Relaxed structures: GaSb/Hg0.375Mg0.625Se on GaSb(110)

Each layer is strained to the substrate's lattice, and an alloy is one quasirandom cell.

Bulk Hg0.375Mg0.625Se, strained in its (110) plane (6 Hg, 10 Mg and 16 Se atoms), relaxed in r2SCAN+rVV10:
32
Lattice="8.6394 0 0 0 12.218 0 0 0 8.3886" pbc="T T T"
Se 6.481 4.504 1.038
Se 2.159 4.592 1.05
Hg 4.345 6.141 1.041
Hg 8.614 6.129 1.05
Hg 8.61 12.142 1.049
Se 6.38 10.633 1.052
Se 2.23 10.668 1.058
Mg 4.319 12.195 1.051
Se 4.403 1.466 3.15
Se 8.635 7.798 3.148
Se 8.567 1.509 3.216
Hg 2.171 2.959 3.166
Mg 6.468 3.035 3.157
Se 4.324 7.715 3.22
Mg 2.186 9.186 3.174
Mg 6.453 9.185 3.177
Se 6.425 4.564 5.232
Se 2.222 4.652 5.243
Mg 4.359 6.111 5.233
Hg 8.63 6.118 5.244
Se 6.469 10.719 5.246
Mg 8.638 12.138 5.245
Mg 4.321 12.187 5.245
Se 2.173 10.728 5.252
Se 4.402 1.466 7.339
Se 8.567 1.51 7.271
Hg 2.172 2.961 7.322
Mg 6.467 3.035 7.304
Se 4.324 7.714 7.254
Se 8.635 7.797 7.34
Mg 2.186 9.185 7.335
Mg 6.453 9.184 7.317

A superlattice of the two layers (32 Ga, 12 Hg, 20 Mg, 32 Sb and 32 Se atoms), relaxed in r2SCAN:
128
Lattice="8.6394 0 0 0 12.218 0 0 0 34.0561" pbc="T T T"
Sb 6.487 4.666 0.995
Sb 2.164 10.8 1.011
Sb 6.48 10.781 1.035
Ga 4.331 0.082 1.093
Ga 8.634 0.08 1.083
Ga 4.384 6.239 1.104
Ga 8.579 6.252 1.127
Sb 2.158 4.816 1.207
Sb 4.334 1.724 3.187
Sb 8.632 1.719 3.179
Ga 6.485 3.276 3.231
Sb 4.329 7.848 3.211
Sb 8.638 7.852 3.234
Ga 2.165 9.385 3.221
Ga 2.162 3.227 3.305
Ga 6.482 9.389 3.255
Ga 0.003 0.197 5.349
Ga 4.32 0.201 5.358
Sb 2.161 4.771 5.443
Sb 6.482 4.771 5.409
Ga 0.001 6.299 5.379
Ga 4.322 6.297 5.36
Sb 2.163 10.885 5.399
Sb 6.479 10.895 5.419
Sb 0.002 1.719 7.522
Sb 4.32 1.718 7.537
Sb 0.001 7.838 7.533
Sb 4.321 7.832 7.522
Ga 2.161 3.243 7.595
Ga 6.48 3.245 7.571
Ga 2.163 9.364 7.564
Ga 6.479 9.362 7.572
Ga -0.001 0.193 9.678
Ga 4.321 0.197 9.7
Sb 2.159 4.781 9.743
Sb 6.481 4.776 9.734
Ga 4.321 6.304 9.676
Ga 8.638 6.306 9.683
Sb 2.16 10.885 9.735
Sb 6.479 10.885 9.737
Sb 8.638 1.727 11.832
Sb 4.32 7.838 11.83
Sb 8.638 7.832 11.841
Sb 4.319 1.733 11.856
Ga 2.158 3.254 11.906
Ga 6.48 3.258 11.911
Ga 2.159 9.361 11.907
Ga 6.48 9.362 11.907
Ga 0 0.196 13.977
Ga 4.319 0.251 14.033
Ga -0.001 6.301 13.983
Ga 4.319 6.3 13.964
Sb 2.163 4.777 14.079
Sb 6.474 4.775 14.095
Sb 2.173 10.908 14.07
Sb 6.465 10.913 14.063
Sb 0.003 1.755 16.093
Sb 4.317 7.823 16.108
Sb 8.637 7.857 16.103
Ga 2.222 3.189 16.212
Ga 6.419 3.181 16.234
Ga 2.171 9.343 16.221
Ga 6.463 9.339 16.201
Sb 4.316 1.605 16.281
Hg 8.62 6.092 18.145
Hg 8.621 0.036 18.164
Hg 4.341 6.121 18.208
Se 2.163 4.443 18.318
Se 6.48 4.392 18.379
Se 2.177 10.534 18.381
Se 6.446 10.519 18.361
Mg 4.317 12 18.43
Hg 2.156 2.74 20.408
Se 8.636 7.573 20.448
Se 4.411 1.266 20.508
Mg 6.478 2.829 20.458
Mg 2.168 8.947 20.473
Mg 6.47 8.947 20.46
Se 8.556 1.314 20.571
Se 4.322 7.531 20.553
Se 6.399 4.366 22.526
Se 2.221 4.454 22.491
Mg 4.341 5.926 22.547
Hg 8.614 5.906 22.536
Se 2.174 10.527 22.528
Se 6.48 10.501 22.522
Mg 0 11.931 22.567
Mg 4.337 11.961 22.579
Se 8.57 1.31 24.584
Hg 2.18 2.769 24.563
Mg 6.474 2.836 24.594
Se 4.316 7.516 24.571
Se 8.632 7.589 24.642
Mg 2.174 8.978 24.598
Mg 6.455 8.969 24.594
Se 4.412 1.263 24.651
Se 6.48 4.306 26.706
Se 2.161 4.379 26.711
Hg 4.336 5.942 26.744
Hg 8.624 5.927 26.742
Se 6.369 10.43 26.707
Se 2.226 10.465 26.707
Hg 8.602 11.942 26.749
Mg 4.311 11.996 26.742
Hg 2.181 2.747 28.823
Mg 6.47 2.821 28.794
Mg 2.172 8.972 28.794
Mg 6.453 8.978 28.809
Se 4.412 1.245 28.852
Se 8.565 1.303 28.928
Se 4.319 7.527 28.929
Se 8.625 7.593 28.855
Se 2.229 4.432 30.899
Se 6.404 4.363 30.853
Hg 0.003 5.863 30.917
Mg 4.331 5.899 30.914
Se 2.167 10.518 30.864
Se 6.479 10.516 30.878
Mg 4.321 11.964 30.945
Mg 0.007 11.946 30.958
Mg 6.484 2.825 32.911
Mg 2.176 8.986 32.924
Mg 6.462 8.99 32.932
Se 4.353 1.346 32.995
Se 8.618 1.351 32.991
Se 4.323 7.502 32.99
Se 8.635 7.567 33.067
Hg 2.163 3.029 33.25
